Relaxed point defects in Hf6C5 (C2/m)

Each is one defect in a periodic cell, named by the atoms that it adds and removes. Nearby atoms may have rearranged, and its site needn't be the most stable one. Unless it was free, the lattice is the bulk crystal's, which may come from another functional.

One interstitial Cl atom (C30ClHf36), relaxed in r2SCAN with the lattice free:
67
Lattice="0 9.8815 0 8.5707 -4.9408 0.007 0.9774 4.9408 -10.7574" pbc="T T T"
C 0.994 8.252 -10.742
C 3.807 9.881 -10.743
C 0.994 11.509 -10.742
Hf 4.871 4.94 -9.489
Hf 2.014 9.881 -9.467
Hf 7.732 9.881 -9.477
Hf 7.591 3.223 -9.43
Hf 1.887 6.658 -9.437
Hf 7.591 6.657 -9.43
Hf 4.737 8.153 -9.435
Hf 4.737 11.608 -9.435
Hf 1.887 13.103 -9.437
C 8.593 1.644 -8.076
C 5.733 3.295 -8.075
C 5.733 6.585 -8.075
C 2.878 8.225 -8.079
C 8.593 8.236 -8.076
C 2.878 11.536 -8.079
Hf 6.735 1.716 -6.722
Hf 3.868 3.221 -6.722
Hf 0.884 4.94 -6.67
Hf 6.594 4.94 -6.675
Hf 3.868 6.658 -6.722
Hf 1.018 8.153 -6.723
Hf 6.735 8.164 -6.722
Hf 3.741 9.881 -6.691
Hf 1.018 11.608 -6.723
C 7.633 -0.001 -5.388
C 4.761 1.628 -5.417
C 1.918 3.283 -5.394
C 7.634 3.277 -5.39
C 4.772 4.94 -5.394
C 1.918 6.597 -5.394
C 7.634 6.603 -5.39
C 4.761 8.252 -5.417
C 1.948 9.881 -5.416
Hf 8.75 4.94 -4.163
Hf 8.539 -1.714 -4.068
Hf 5.813 -0.001 -4.115
Hf 2.817 1.722 -4.071
Hf 8.539 1.712 -4.068
Hf 5.634 3.142 -4.121
Hf 2.946 4.94 -4.117
Hf 5.634 6.738 -4.121
Hf 2.817 8.157 -4.071
C 6.674 -1.639 -2.697
C 0.964 1.65 -2.702
C 6.674 1.637 -2.697
C 3.814 3.289 -2.699
Cl 6.674 4.94 -2.697
C 3.814 6.59 -2.699
C 0.964 8.23 -2.702
Hf 7.715 -3.144 -1.273
Hf 4.809 -1.714 -1.326
Hf 1.831 -0.001 -1.284
Hf 7.536 -0.001 -1.28
Hf 4.809 1.712 -1.326
Hf 7.715 3.142 -1.273
Hf 1.96 3.217 -1.33
Hf 1.96 6.663 -1.33
Hf 4.598 4.94 -1.231
C 5.715 -3.279 -0.005
C 5.715 -0.001 -0.006
C 2.86 1.656 -0.008
C 5.715 3.277 -0.005
C 2.86 8.224 -0.008
C 0.006 9.881 -0.007
